Relaxed structures from a DFT study of the 180° domain wall on (010) in polar orthorhombic (Pca21) HfO2

They can include metastable forms and reference structures, such as a clean host or a free molecule. Learned potentials proposed many of the starting structures, and made any amorphous part.

The unit cell (HfO2), relaxed in r2SCAN+rVV10:
{"group": "Pca2_1", "cell": {"a": 5.127, "b": 4.917, "c": 5.111}, "sites": [["Hf", "4a", 0.0335, 0.7694, 0.9992], ["O", "4a", 0.128, 0.5765, 0.6317], ["O", "4a", 0.2396, 0.0457, 0.2491]]}

The unit cell (HfO2), relaxed in LDA:
{"group": "Pca2_1", "cell": {"a": 5.078, "b": 4.878, "c": 5.069}, "sites": [["Hf", "4a", 0.0339, 0.7699, 0.9995], ["O", "4a", 0.1279, 0.5767, 0.633], ["O", "4a", 0.2398, 0.0462, 0.2475]]}

The unit cell (HfO2), relaxed in HSE06:
{"group": "Pca2_1", "cell": {"a": 5.14, "b": 4.933, "c": 5.125}, "sites": [["Hf", "4a", 0.0332, 0.7685, 0.9972], ["O", "4a", 0.1314, 0.5732, 0.6355], ["O", "4a", 0.2375, 0.0429, 0.2474]]}

The unit cell (HfO2), relaxed in r2SCAN:
{"group": "Pca2_1", "cell": {"a": 5.141, "b": 4.929, "c": 5.124}, "sites": [["Hf", "4a", 0.0333, 0.769, 0.9984], ["O", "4a", 0.1296, 0.5747, 0.6334], ["O", "4a", 0.2381, 0.0444, 0.2482]]}

The unit cell (HfO2), relaxed in PBEsol:
{"group": "Pca2_1", "cell": {"a": 5.124, "b": 4.917, "c": 5.111}, "sites": [["Hf", "4a", 0.0338, 0.7694, 0.9991], ["O", "4a", 0.1288, 0.5758, 0.6333], ["O", "4a", 0.2389, 0.0454, 0.2476]]}
